Relaxed structures from a DFT study of interstitial B at the coincidence interface of Al3Sc(111) with Ru(0001)

They can include metastable forms and reference structures, such as a clean host or a free molecule. Learned potentials proposed many of the starting structures, and made any amorphous part.

A periodic cell (Al54BRu52Sc18), relaxed in r2SCAN with the first 25 atoms held:
125
Lattice="8.6688 5.0049 0 -8.6688 5.0049 0 0 0 22.5399" pbc="T T T"
Ru -1.45 5.388 18.533
Ru 0.716 7.213 18.533
Ru -1.947 8.177 18.533
Ru -0.723 2.644 18.589
Ru -3.371 3.463 18.593
Ru 3.981 3.914 18.589
Ru -5.94 4.21 18.589
Ru 1.167 4.574 18.629
Ru 6.015 5.798 18.593
Ru -3.961 6.318 18.629
Ru 3.344 6.512 18.593
Ru 0.113 9.886 18.629
Ru 1.996 1.921 18.665
Al 3.461 2.65 20.705
Al -2.259 2.723 20.696
Al 0.632 2.825 20.705
Al 4.818 5.204 20.696
Al -6.774 5.293 20.705
Al 3.428 7.845 20.696
Al -0.73 5.262 20.84
Al -2.417 7.616 20.84
Al 0.465 7.9 20.84
Sc -3.724 5.145 20.895
Sc 7.648 5.263 20.895
Sc 2.064 5.365 20.895
Al 0.611 1.039 0.627
Al -3.715 3.513 0.645
Sc -0.82 3.517 0.644
Al 2.06 3.532 0.626
Al -5.18 6.041 0.638
Sc 2.069 8.56 0.646
Sc 4.922 3.534 0.651
Al -2.256 6.031 0.66
Al 6.366 6.044 0.673
Al 0.603 6.067 0.671
Al 3.514 6.054 0.656
Al -0.855 8.533 0.667
Al -0.793 1.835 3.004
Sc 2.095 1.835 2.991
Al -5.136 4.337 3.003
Al -2.229 4.33 3.008
Al 0.653 4.335 3.004
Al 3.542 4.334 3.013
Al 6.416 4.333 3.021
Al -3.688 6.844 3.006
Sc -0.798 6.842 3.009
Al 2.092 6.848 3.019
Sc 4.979 6.841 2.995
Al 0.652 9.342 3.005
Al -2.198 2.635 5.337
Al -0.758 5.134 5.349
Al 0.699 2.632 5.355
Al 3.587 2.639 5.373
Al -6.53 5.132 5.364
Sc -3.649 5.138 5.357
Sc 2.132 5.133 5.382
Al 5.027 5.132 5.362
Sc 7.928 5.135 5.373
Al 0.693 7.636 5.364
Al 3.573 7.634 5.354
Al -2.215 7.654 5.36
Al -3.622 3.409 7.663
Sc -0.701 3.443 7.675
Al -5.039 5.907 7.737
Al -2.192 5.943 7.69
Al 0.735 5.924 7.74
Al 3.618 5.91 7.721
Al 6.546 5.936 7.674
Sc 2.15 8.406 7.724
Al -0.717 8.456 7.734
Al 0.722 0.935 7.753
Al 2.191 3.446 7.759
Sc 5.085 3.448 7.762
Al -2.145 4.304 9.885
Sc 5.206 6.625 9.971
Sc -0.748 6.757 10.037
Sc 2.212 1.718 10.07
Al -5.164 4.087 10.073
Al -0.578 1.989 10.194
Al 0.769 4.314 10.225
Al 6.731 4.298 10.242
Al 2.211 6.568 10.179
Al -3.657 6.685 10.224
Al 3.785 4.11 10.257
Al 0.805 9.189 10.256
B -3.496 3.523 11.335
Ru 3.551 2.407 12.342
Ru 0.818 3.025 12.348
Ru -1.738 3.869 12.334
Ru 2.797 5.104 12.305
Ru 0.208 5.784 12.321
Ru -0.526 8.499 12.331
Ru -1.214 1.085 12.364
Ru 5.446 4.32 12.374
Ru -4.597 4.844 12.374
Ru -7.174 5.405 12.364
Ru -2.431 6.614 12.376
Ru 2.126 7.793 12.353
Ru 4.783 6.918 12.498
Ru -0.708 2.663 14.429
Ru -6.023 4.268 14.444
Ru 1.281 4.602 14.431
Ru -1.369 5.39 14.409
Ru 0.63 7.326 14.426
Ru -2.048 8.134 14.444
Ru -0.013 0.012 14.453
Ru 1.984 1.945 14.456
Ru -3.36 3.525 14.484
Ru 3.929 3.902 14.453
Ru 5.975 5.781 14.482
Ru -4.019 6.237 14.467
Ru 3.232 6.568 14.473
Ru -1.099 1.135 16.532
Ru 3.519 2.353 16.526
Ru 0.853 3.061 16.515
Ru -1.796 3.845 16.516
Ru 5.516 4.261 16.52
Ru -4.46 4.691 16.527
Ru 2.808 4.997 16.523
Ru -7.108 5.405 16.524
Ru 0.175 5.758 16.472
Ru -2.461 6.588 16.501
Ru 4.857 6.946 16.507
Ru 2.208 7.719 16.533
Ru -0.436 8.467 16.482

A periodic cell (Al54BRu52Sc18), relaxed in r2SCAN with the first 25 atoms held:
125
Lattice="8.6688 5.0049 0 -8.6688 5.0049 0 0 0 22.5399" pbc="T T T"
Ru -1.45 5.388 18.533
Ru 0.716 7.213 18.533
Ru -1.947 8.177 18.533
Ru -0.723 2.644 18.589
Ru -3.371 3.463 18.593
Ru 3.981 3.914 18.589
Ru -5.94 4.21 18.589
Ru 1.167 4.574 18.629
Ru 6.015 5.798 18.593
Ru -3.961 6.318 18.629
Ru 3.344 6.512 18.593
Ru 0.113 9.886 18.629
Ru 1.996 1.921 18.665
Al 3.461 2.65 20.705
Al -2.259 2.723 20.696
Al 0.632 2.825 20.705
Al 4.818 5.204 20.696
Al -6.774 5.293 20.705
Al 3.428 7.845 20.696
Al -0.73 5.262 20.84
Al -2.417 7.616 20.84
Al 0.465 7.9 20.84
Sc -3.724 5.145 20.895
Sc 7.648 5.263 20.895
Sc 2.064 5.365 20.895
Al 0.557 0.975 0.646
Al -3.774 3.452 0.646
Al 2.001 3.472 0.63
Al -5.237 5.973 0.647
Sc -0.881 3.452 0.661
Sc 4.862 3.465 0.656
Al -2.311 5.968 0.678
Al 0.551 5.998 0.686
Al 3.459 5.988 0.681
Al 6.308 5.975 0.68
Al -0.912 8.467 0.666
Sc 2.012 8.493 0.654
Al -0.889 1.734 3.03
Sc 1.995 1.733 3.011
Al -5.224 4.233 3.017
Al -2.327 4.229 3.038
Al 0.552 4.232 3.027
Al 3.44 4.232 3.018
Al 6.319 4.221 3.024
Al -3.783 6.736 3.03
Sc -0.894 6.731 3.029
Al 1.999 6.748 3.041
Sc 4.892 6.74 3.02
Al 0.555 9.235 3.009
Al -2.321 2.496 5.403
Al 0.541 2.501 5.399
Al 3.442 2.484 5.394
Al -6.662 4.972 5.357
Sc -3.793 4.982 5.408
Al -0.898 4.97 5.41
Sc 2 4.992 5.398
Al 4.883 4.964 5.355
Sc 7.785 4.969 5.364
Al -2.34 7.482 5.394
Al 0.557 7.483 5.385
Al 3.449 7.481 5.391
Al 0.609 0.762 7.645
Al 6.295 5.756 7.617
Al 3.45 5.731 7.744
Sc 2.001 8.236 7.736
Al -3.809 3.231 7.789
Sc 4.912 3.237 7.763
Al 2.027 3.293 7.771
Al -2.383 5.724 7.772
Al -5.238 5.752 7.777
Al 0.557 5.759 7.751
Al -0.88 8.285 7.774
Sc -0.895 3.263 7.885
Al -0.907 1.109 9.741
Sc 1.873 1.62 10.083
Sc 4.977 6.326 10.053
Sc -0.926 6.445 10.06
Al -5.374 3.945 10.232
Al -2.658 4.031 10.203
Al 0.805 4.248 10.197
Al 2.04 6.516 10.218
Al 0.658 8.98 10.244
Al 6.473 3.841 10.276
Al 3.615 3.903 10.267
Al -3.872 6.464 10.263
B -0.745 2.864 10.908
Ru -1.159 1.202 12.233
Ru -4.368 4.742 12.324
Ru 2.862 5.108 12.31
Ru -7.103 5.352 12.334
Ru 0.3 5.858 12.319
Ru -2.447 6.682 12.348
Ru 3.538 2.374 12.356
Ru 0.878 3.096 12.382
Ru -1.73 3.952 12.436
Ru 5.453 4.362 12.413
Ru 4.871 7.085 12.425
Ru 2.239 7.778 12.379
Ru -0.504 8.492 12.359
Ru 0.005 0.052 14.411
Ru -5.968 4.297 14.446
Ru 1.311 4.642 14.444
Ru -1.325 5.486 14.443
Ru -4.007 6.238 14.448
Ru 0.673 7.353 14.434
Ru -2.033 8.167 14.447
Ru 2 1.933 14.453
Ru -0.672 2.689 14.464
Ru -3.331 3.539 14.476
Ru 3.944 3.894 14.453
Ru 6.003 5.84 14.452
Ru 3.325 6.579 14.459
Ru -1.084 1.138 16.522
Ru 3.533 2.351 16.527
Ru 0.876 3.073 16.523
Ru -1.785 3.869 16.515
Ru 5.532 4.288 16.514
Ru -4.438 4.701 16.523
Ru 2.834 5.013 16.517
Ru -7.099 5.408 16.526
Ru 0.201 5.778 16.489
Ru -2.461 6.614 16.488
Ru 4.884 6.959 16.515
Ru 2.236 7.726 16.51
Ru -0.418 8.494 16.476

A periodic cell (Al54BRu52Sc18), relaxed in r2SCAN with the first 25 atoms held:
125
Lattice="8.6688 5.0049 0 -8.6688 5.0049 0 0 0 22.5399" pbc="T T T"
Ru -1.45 5.388 18.533
Ru 0.716 7.213 18.533
Ru -1.947 8.177 18.533
Ru -0.723 2.644 18.589
Ru -3.371 3.463 18.593
Ru 3.981 3.914 18.589
Ru -5.94 4.21 18.589
Ru 1.167 4.574 18.629
Ru 6.015 5.798 18.593
Ru -3.961 6.318 18.629
Ru 3.344 6.512 18.593
Ru 0.113 9.886 18.629
Ru 1.996 1.921 18.665
Al 3.461 2.65 20.705
Al -2.259 2.723 20.696
Al 0.632 2.825 20.705
Al 4.818 5.204 20.696
Al -6.774 5.293 20.705
Al 3.428 7.845 20.696
Al -0.73 5.262 20.84
Al -2.417 7.616 20.84
Al 0.465 7.9 20.84
Sc -3.724 5.145 20.895
Sc 7.648 5.263 20.895
Sc 2.064 5.365 20.895
Al 0.552 1.095 0.63
Sc -0.884 3.571 0.65
Al 1.998 3.583 0.631
Sc 4.861 3.588 0.648
Al -5.236 6.091 0.633
Sc 2.005 8.616 0.649
Al -3.778 3.567 0.661
Al -2.317 6.082 0.668
Al 0.548 6.117 0.668
Al 3.455 6.111 0.661
Al 6.306 6.097 0.662
Al -0.916 8.58 0.669
Al -0.897 1.927 3.012
Sc 1.992 1.921 2.994
Al -5.239 4.424 3.015
Al -2.335 4.42 3.02
Al 0.548 4.421 3.009
Al 3.439 4.421 3.012
Al 6.314 4.419 3.021
Al -3.79 6.929 3.01
Sc -0.897 6.927 3.01
Al 1.993 6.938 3.022
Sc 4.881 6.927 3.009
Al 0.547 9.431 3.008
Al -2.346 2.766 5.37
Al 0.548 2.76 5.371
Al 3.44 2.758 5.367
Al -0.901 5.247 5.359
Al -6.683 5.255 5.368
Sc -3.796 5.256 5.38
Sc 1.995 5.253 5.377
Al 4.882 5.258 5.372
Sc 7.769 5.271 5.374
Al -2.352 7.77 5.359
Al 0.557 7.765 5.358
Al 3.433 7.756 5.379
Al 0.519 1.109 7.744
Sc -0.921 3.622 7.733
Al 2.013 3.601 7.745
Sc 4.918 3.59 7.73
Al -5.251 6.069 7.729
Al -2.385 6.08 7.715
Al 0.568 6.062 7.699
Al 3.442 6.065 7.748
Al 6.315 6.143 7.712
Al -0.889 8.635 7.688
Sc 1.96 8.562 7.739
Al -3.831 3.594 7.751
Sc -0.888 6.929 9.918
Sc 2.001 1.926 10.057
Al 6.537 4.652 10.067
Sc 4.863 6.931 10.091
Al -0.869 2.212 10.223
Al -5.486 4.299 10.21
Al 3.625 4.284 10.183
Al 0.571 4.425 10.215
Al -2.524 4.544 10.177
Al 1.953 6.696 10.178
Al -3.787 6.892 10.188
Al 0.547 9.454 10.204
B -2.225 8.061 11.439
Ru -1.154 1.061 12.343
Ru 3.543 2.371 12.317
Ru 0.839 3.032 12.328
Ru -4.375 4.611 12.343
Ru 2.785 5.088 12.332
Ru -7.065 5.362 12.327
Ru 0.229 5.788 12.317
Ru -2.449 6.32 12.334
Ru -0.38 8.449 12.323
Ru -1.775 3.724 12.38
Ru 5.34 4.45 12.357
Ru 2.268 7.739 12.383
Ru 4.869 6.972 12.565
Ru 2 1.918 14.445
Ru 3.944 3.861 14.434
Ru -5.972 4.261 14.447
Ru 1.296 4.58 14.438
Ru -8.635 4.986 14.428
Ru -1.313 5.348 14.427
Ru -4.028 6.2 14.427
Ru 0.667 7.302 14.418
Ru -2.028 8.089 14.419
Ru -0.653 2.631 14.453
Ru -3.323 3.5 14.505
Ru 6.022 5.756 14.495
Ru 3.29 6.537 14.492
Ru -1.064 1.107 16.539
Ru 3.534 2.332 16.538
Ru 0.875 3.046 16.53
Ru -1.771 3.827 16.523
Ru 5.529 4.235 16.516
Ru -4.442 4.682 16.527
Ru 2.824 4.977 16.524
Ru -7.088 5.389 16.523
Ru 0.198 5.751 16.491
Ru -2.458 6.567 16.469
Ru 4.883 6.929 16.517
Ru 2.224 7.712 16.517
Ru -0.422 8.452 16.469

A periodic cell (Al54BRu52Sc18), relaxed in r2SCAN with the first 25 atoms held:
125
Lattice="8.6688 5.0049 0 -8.6688 5.0049 0 0 0 22.5399" pbc="T T T"
Ru -1.45 5.388 18.533
Ru 0.716 7.213 18.533
Ru -1.947 8.177 18.533
Ru -0.723 2.644 18.589
Ru -3.371 3.463 18.593
Ru 3.981 3.914 18.589
Ru -5.94 4.21 18.589
Ru 1.167 4.574 18.629
Ru 6.015 5.798 18.593
Ru -3.961 6.318 18.629
Ru 3.344 6.512 18.593
Ru 0.113 9.886 18.629
Ru 1.996 1.921 18.665
Al 3.461 2.65 20.705
Al -2.259 2.723 20.696
Al 0.632 2.825 20.705
Al 4.818 5.204 20.696
Al -6.774 5.293 20.705
Al 3.428 7.845 20.696
Al -0.73 5.262 20.84
Al -2.417 7.616 20.84
Al 0.465 7.9 20.84
Sc -3.724 5.145 20.895
Sc 7.648 5.263 20.895
Sc 2.064 5.365 20.895
Al 0.522 1.159 0.637
Al 1.968 3.642 0.645
Al -5.262 6.152 0.637
Al -3.81 3.632 0.683
Sc -0.914 3.636 0.656
Sc 4.832 3.653 0.654
Al -2.351 6.144 0.678
Al 0.518 6.18 0.668
Al 3.424 6.177 0.665
Al 6.278 6.161 0.659
Al -0.945 8.64 0.68
Sc 1.973 8.681 0.665
Al -0.945 2.032 3.02
Sc 1.944 2.019 3.011
Al -5.286 4.528 3.037
Al -2.384 4.526 3.036
Al 0.5 4.528 3.018
Al 3.39 4.525 3.022
Al 6.267 4.525 3.029
Al -3.838 7.032 3.02
Sc -0.944 7.034 3.027
Sc 4.831 7.032 3.022
Al 1.943 7.051 3.042
Al 0.499 9.534 3.032
Al -2.424 2.918 5.388
Al 0.473 2.914 5.372
Al 3.363 2.902 5.378
Al -6.751 5.386 5.426
Sc -3.857 5.419 5.402
Al -0.967 5.403 5.382
Sc 1.926 5.401 5.385
Al 4.81 5.412 5.381
Sc 7.689 5.426 5.392
Al -2.409 7.919 5.379
Al 0.493 7.922 5.407
Al 3.348 7.917 5.418
Al 0.466 1.319 7.732
Al -3.917 3.804 7.743
Sc -1.018 3.797 7.746
Al 1.929 3.803 7.729
Sc 4.823 3.772 7.718
Al 0.471 6.226 7.722
Al -1.006 8.846 7.731
Al -5.321 6.256 7.774
Al -2.431 6.293 7.766
Al 3.367 6.255 7.759
Al 6.227 6.327 7.762
Sc 1.837 8.716 7.937
Sc -0.846 7.24 10.029
Sc 1.943 2.244 10.056
Sc -3.948 2.305 10.081
Al 6.303 4.831 10.15
Al -8.501 5.03 10.119
Al -1.053 2.388 10.242
Al 0.335 4.542 10.223
Al 3.679 4.495 10.185
Al -5.455 4.762 10.21
Al -2.53 4.815 10.242
Al 1.959 6.549 10.21
Al -3.752 7.208 10.234
B 1.349 8.518 10.828
Ru -7.04 5.298 12.208
Ru -1.143 1.03 12.299
Ru 3.55 2.304 12.332
Ru 0.828 3.056 12.329
Ru -2.428 6.476 12.317
Ru -0.357 8.456 12.311
Ru -1.793 3.741 12.376
Ru 5.522 4.135 12.371
Ru -4.322 4.56 12.358
Ru 2.812 5.028 12.363
Ru 0.212 5.77 12.356
Ru 2.296 7.693 12.434
Ru 4.913 6.817 12.5
Ru 1.998 1.889 14.435
Ru -0.658 2.61 14.439
Ru 3.96 3.819 14.437
Ru -5.956 4.249 14.446
Ru 1.306 4.563 14.441
Ru -8.61 4.977 14.431
Ru -1.34 5.343 14.427
Ru -4.012 6.159 14.432
Ru -1.976 8.046 14.419
Ru -3.325 3.417 14.479
Ru 6.034 5.698 14.48
Ru 3.358 6.477 14.519
Ru 0.686 7.281 14.45
Ru -1.061 1.093 16.523
Ru 3.537 2.307 16.52
Ru 0.877 3.032 16.524
Ru -1.778 3.812 16.512
Ru 5.549 4.211 16.513
Ru -4.429 4.654 16.523
Ru 2.829 4.955 16.529
Ru -7.08 5.38 16.522
Ru 0.194 5.729 16.486
Ru -2.449 6.556 16.473
Ru 4.906 6.899 16.526
Ru 2.25 7.691 16.517
Ru -0.408 8.448 16.478

A periodic cell (Al54BRu52Sc18), relaxed in r2SCAN with the first 25 atoms held:
125
Lattice="8.6688 5.0049 0 -8.6688 5.0049 0 0 0 22.5399" pbc="T T T"
Ru -1.45 5.388 18.533
Ru 0.716 7.213 18.533
Ru -1.947 8.177 18.533
Ru -0.723 2.644 18.589
Ru -3.371 3.463 18.593
Ru 3.981 3.914 18.589
Ru -5.94 4.21 18.589
Ru 1.167 4.574 18.629
Ru 6.015 5.798 18.593
Ru -3.961 6.318 18.629
Ru 3.344 6.512 18.593
Ru 0.113 9.886 18.629
Ru 1.996 1.921 18.665
Al 3.461 2.65 20.705
Al -2.259 2.723 20.696
Al 0.632 2.825 20.705
Al 4.818 5.204 20.696
Al -6.774 5.293 20.705
Al 3.428 7.845 20.696
Al -0.73 5.262 20.84
Al -2.417 7.616 20.84
Al 0.465 7.9 20.84
Sc -3.724 5.145 20.895
Sc 7.648 5.263 20.895
Sc 2.064 5.365 20.895
Al 0.608 1.143 0.632
Al 2.06 3.63 0.643
Al -5.176 6.144 0.642
Al -3.717 3.616 0.674
Sc -0.819 3.623 0.652
Sc 4.922 3.644 0.652
Al -2.261 6.132 0.664
Al 0.604 6.169 0.673
Al 3.513 6.162 0.653
Al 6.368 6.151 0.673
Al -0.856 8.633 0.681
Sc 2.063 8.666 0.659
Al -0.797 2.005 3.018
Sc 2.092 1.998 3.008
Al -5.144 4.503 3.025
Al -2.23 4.503 3.015
Al 0.649 4.505 3.018
Al 3.536 4.508 3.022
Al 6.413 4.506 3.033
Al -3.689 7.017 3.004
Sc -0.797 7.013 3.02
Al 2.088 7.024 3.04
Sc 4.977 7.013 3.02
Al 0.645 9.512 3.029
Sc -3.634 5.394 5.348
Al -2.203 2.885 5.361
Al 0.683 2.865 5.379
Al 3.579 2.873 5.369
Al -6.541 5.355 5.407
Al -0.752 5.375 5.369
Sc 2.128 5.357 5.404
Al 5.006 5.384 5.391
Sc 7.889 5.389 5.403
Al -2.206 7.896 5.371
Al 0.702 7.888 5.401
Al 3.558 7.886 5.407
Al 0.661 1.228 7.75
Sc 5.056 3.736 7.726
Al -3.604 3.785 7.67
Sc -0.733 3.752 7.713
Al -5.011 6.205 7.731
Al 0.722 6.218 7.746
Al -2.157 6.262 7.71
Al -2.218 1.284 7.783
Al 2.165 3.706 7.791
Al 3.589 6.197 7.758
Al -0.754 8.771 7.752
Sc 2.178 8.729 7.876
B -4.507 4.791 9.443
Sc -3.766 2.36 10.04
Sc 2.15 1.875 10.061
Al -2.307 4.769 10.142
Sc -0.714 7.113 10.056
Al -0.846 2.333 10.238
Al 0.69 4.433 10.242
Al 6.403 4.724 10.184
Al 2.133 6.541 10.225
Al -3.696 6.941 10.172
Al 3.765 4.31 10.252
Al 0.249 9.817 10.259
Al -6.063 4.064 10.608
Ru -1.19 1.039 12.309
Ru 3.552 2.322 12.327
Ru 0.822 3.006 12.334
Ru -1.845 3.73 12.348
Ru -4.384 4.632 12.28
Ru 0.184 5.774 12.324
Ru -2.436 6.474 12.313
Ru 5.472 4.188 12.395
Ru 2.773 5.023 12.356
Ru -7.155 5.386 12.403
Ru -0.512 8.457 12.358
Ru 4.835 6.841 12.48
Ru 2.179 7.615 12.479
Ru -0.692 2.63 14.435
Ru -3.369 3.447 14.441
Ru -5.985 4.24 14.441
Ru 1.265 4.561 14.437
Ru -1.365 5.33 14.411
Ru -4.036 6.156 14.417
Ru -2.033 8.057 14.431
Ru 1.99 1.914 14.454
Ru 3.933 3.83 14.461
Ru 5.985 5.73 14.476
Ru 3.305 6.497 14.498
Ru 0.606 7.285 14.454
Ru -0.009 9.976 14.459
Ru -1.09 1.109 16.519
Ru 3.53 2.309 16.526
Ru 0.857 3.037 16.524
Ru -1.806 3.814 16.507
Ru 5.527 4.226 16.518
Ru -4.445 4.655 16.518
Ru 2.809 4.962 16.526
Ru -7.098 5.38 16.524
Ru 0.171 5.726 16.481
Ru -2.472 6.55 16.472
Ru 4.88 6.917 16.517
Ru 2.217 7.693 16.517
Ru -0.437 8.447 16.491

A periodic cell (Al54BRu52Sc18), relaxed in r2SCAN with the first 25 atoms held:
125
Lattice="8.6688 5.0049 0 -8.6688 5.0049 0 0 0 22.5399" pbc="T T T"
Ru -1.45 5.388 18.533
Ru 0.716 7.213 18.533
Ru -1.947 8.177 18.533
Ru -0.723 2.644 18.589
Ru -3.371 3.463 18.593
Ru 3.981 3.914 18.589
Ru -5.94 4.21 18.589
Ru 1.167 4.574 18.629
Ru 6.015 5.798 18.593
Ru -3.961 6.318 18.629
Ru 3.344 6.512 18.593
Ru 0.113 9.886 18.629
Ru 1.996 1.921 18.665
Al 3.461 2.65 20.705
Al -2.259 2.723 20.696
Al 0.632 2.825 20.705
Al 4.818 5.204 20.696
Al -6.774 5.293 20.705
Al 3.428 7.845 20.696
Al -0.73 5.262 20.84
Al -2.417 7.616 20.84
Al 0.465 7.9 20.84
Sc -3.724 5.145 20.895
Sc 7.648 5.263 20.895
Sc 2.064 5.365 20.895
Al 0.574 1.127 0.629
Al 2.024 3.615 0.635
Sc 4.887 3.623 0.649
Al -5.211 6.125 0.635
Sc 2.03 8.65 0.649
Al -3.752 3.599 0.668
Sc -0.857 3.606 0.652
Al -2.295 6.114 0.668
Al 3.48 6.145 0.654
Al 6.332 6.133 0.665
Al 0.572 6.151 0.669
Al -0.891 8.613 0.674
Al -0.857 1.983 3.019
Sc 2.029 1.978 2.992
Al -5.197 4.481 3.015
Al -2.291 4.473 3.026
Al 0.589 4.477 3.014
Al 3.48 4.477 3.011
Al 6.36 4.476 3.022
Al -3.749 6.984 3.009
Sc -0.856 6.981 3.015
Al 2.033 6.995 3.023
Sc 4.922 6.984 3.011
Al 0.587 9.487 3.012
Al -2.285 2.843 5.386
Al 0.598 2.84 5.378
Al 3.492 2.832 5.355
Al -6.624 5.332 5.364
Sc -3.732 5.336 5.378
Al -0.842 5.321 5.371
Sc 2.055 5.333 5.382
Al 4.944 5.347 5.365
Sc 7.827 5.342 5.392
Al -2.287 7.845 5.359
Al 0.61 7.838 5.365
Al 3.492 7.84 5.376
Al 2.076 3.696 7.735
Sc 4.984 3.721 7.691
Al -5.158 6.169 7.697
Al -2.287 6.211 7.723
Al 0.639 6.156 7.721
Al 3.536 6.179 7.743
Al 6.415 6.232 7.748
Al -0.82 8.718 7.736
Sc 2.027 8.653 7.727
Al 0.598 1.196 7.763
Al -3.76 3.709 7.765
Sc -0.857 3.725 7.765
Sc 2.149 1.991 10.02
Sc -0.753 7.009 10.025
Al 3.686 4.49 10.14
Al 2.085 6.741 10.127
Sc 5.013 7.087 10.094
Al -3.552 7.377 10.09
Al -0.754 2.27 10.248
Al -5.473 4.295 10.183
Al 0.704 4.485 10.237
Al -2.548 4.747 10.223
Al 6.626 4.675 10.189
Al 0.581 9.544 10.248
B -4.519 5.945 11.247
Ru -2.513 6.461 12.226
Ru -1.179 1.051 12.331
Ru 3.45 2.486 12.343
Ru 0.826 3.024 12.324
Ru 5.481 4.224 12.341
Ru 2.757 5.083 12.315
Ru -7.014 5.381 12.336
Ru 0.155 5.776 12.328
Ru -0.527 8.452 12.31
Ru -1.815 3.706 12.363
Ru -4.409 4.353 12.433
Ru 2.204 7.725 12.368
Ru 4.873 6.834 12.553
Ru 1.994 1.927 14.443
Ru 1.279 4.579 14.431
Ru -1.38 5.344 14.396
Ru -4.037 6.163 14.448
Ru 0.637 7.301 14.408
Ru -2.048 8.044 14.395
Ru 0.036 9.987 14.424
Ru -0.669 2.63 14.45
Ru -3.294 3.414 14.527
Ru 3.957 3.878 14.468
Ru -6.001 4.229 14.466
Ru 6.018 5.708 14.497
Ru 3.264 6.527 14.486
Ru -1.07 1.102 16.525
Ru 3.527 2.327 16.526
Ru 0.868 3.041 16.525
Ru -1.771 3.829 16.534
Ru 5.542 4.215 16.526
Ru -4.446 4.65 16.527
Ru 2.812 4.979 16.522
Ru -7.096 5.389 16.533
Ru 0.175 5.745 16.466
Ru -2.461 6.558 16.468
Ru 4.875 6.894 16.524
Ru 2.207 7.696 16.522
Ru -0.437 8.444 16.462

A slab (Al54BRu52Sc18), relaxed in r2SCAN with the first 25 atoms held:
125
Lattice="8.6688 5.0049 0 -8.6688 5.0049 0 0 0 33.41" pbc="T T F"
Ru -1.451 5.388 12.631
Ru 0.715 7.212 12.631
Ru -1.948 8.176 12.631
Ru -0.724 2.643 12.686
Ru -3.372 3.462 12.69
Ru 3.98 3.913 12.686
Ru -5.941 4.21 12.686
Ru 1.166 4.573 12.726
Ru 6.014 5.797 12.69
Ru -3.962 6.317 12.726
Ru 3.343 6.512 12.69
Ru 0.112 9.886 12.726
Ru 1.995 1.92 12.762
Al 3.46 2.649 14.802
Al -2.259 2.723 14.794
Al 0.631 2.825 14.802
Al 4.817 5.203 14.794
Al -6.775 5.292 14.802
Al 3.427 7.845 14.794
Al -0.731 5.261 14.937
Al -2.418 7.616 14.937
Al 0.465 7.899 14.937
Sc -3.725 5.145 14.993
Sc 7.647 5.262 14.993
Sc 2.063 5.365 14.993
B -3.346 3.458 5.452
Ru -1.651 3.866 6.445
Ru -4.54 4.719 6.445
Ru 4.851 6.79 6.447
Ru -1.078 1.101 6.5
Ru 3.567 2.308 6.498
Ru 0.872 3.052 6.497
Ru 5.546 4.222 6.507
Ru 2.876 5.01 6.503
Ru -7.114 5.389 6.503
Ru 0.219 5.762 6.504
Ru -2.429 6.596 6.496
Ru 2.172 7.686 6.501
Ru -0.438 8.454 6.505
Ru 2.003 1.922 8.518
Ru -0.674 2.654 8.516
Ru -3.344 3.462 8.512
Ru 3.981 3.853 8.524
Ru -6.001 4.224 8.514
Ru 1.318 4.589 8.521
Ru -1.361 5.39 8.505
Ru 6.02 5.766 8.524
Ru -3.995 6.178 8.517
Ru 3.314 6.54 8.523
Ru 0.672 7.299 8.52
Ru -1.994 8.094 8.521
Ru 0.013 9.995 8.527
Ru -1.086 1.124 10.629
Ru 3.534 2.324 10.615
Ru 0.874 3.048 10.616
Ru -1.798 3.832 10.6
Ru 5.545 4.248 10.609
Ru -4.443 4.654 10.605
Ru 2.842 4.987 10.612
Ru -7.089 5.391 10.616
Ru 0.191 5.742 10.579
Ru -2.46 6.57 10.598
Ru 4.887 6.927 10.587
Ru 2.24 7.692 10.623
Ru -0.415 8.455 10.591
Al 0.55 1.099 17.282
Al -3.78 3.571 17.307
Sc -0.883 3.575 17.295
Al 1.998 3.587 17.282
Sc 4.859 3.591 17.296
Al -5.237 6.095 17.283
Al -2.321 6.085 17.318
Al 0.547 6.119 17.318
Al 3.453 6.114 17.308
Al 6.306 6.101 17.309
Al -0.917 8.584 17.317
Sc 2.002 8.62 17.295
Sc 1.991 1.929 19.649
Al -0.898 1.933 19.67
Al -5.237 4.43 19.671
Al -2.334 4.425 19.68
Al 0.547 4.431 19.668
Al 3.437 4.429 19.671
Al 6.314 4.425 19.681
Al -3.79 6.935 19.668
Sc -0.899 6.934 19.666
Al 1.991 6.948 19.68
Sc 4.88 6.934 19.657
Al 0.544 9.438 19.668
Al -2.345 2.767 22.035
Al 0.545 2.767 22.031
Al 3.433 2.768 22.032
Al -6.681 5.27 22.034
Sc -3.792 5.271 22.04
Al -0.901 5.269 22.038
Sc 1.988 5.271 22.04
Al 4.877 5.269 22.038
Sc 7.768 5.272 22.04
Al -2.346 7.773 22.036
Al 0.545 7.774 22.035
Al 3.434 7.773 22.035
Al 0.516 1.088 24.438
Al -3.793 3.636 24.435
Sc -0.903 3.605 24.373
Al 1.985 3.636 24.434
Sc 4.874 3.605 24.373
Al -5.214 6.094 24.437
Al -2.374 6.093 24.44
Al 0.566 6.094 24.439
Al 3.406 6.094 24.439
Al 6.344 6.094 24.439
Al -0.904 8.643 24.436
Sc 1.986 8.612 24.373
Sc 1.984 1.945 26.72
Sc -0.906 6.95 26.722
Sc 4.873 6.95 26.721
Al -0.906 1.915 26.889
Al -5.216 4.461 26.89
Al -2.375 4.46 26.886
Al 0.563 4.461 26.891
Al 3.403 4.461 26.885
Al 6.341 4.46 26.892
Al -3.795 6.92 26.89
Al 1.984 6.921 26.891
Al 0.513 9.466 26.885
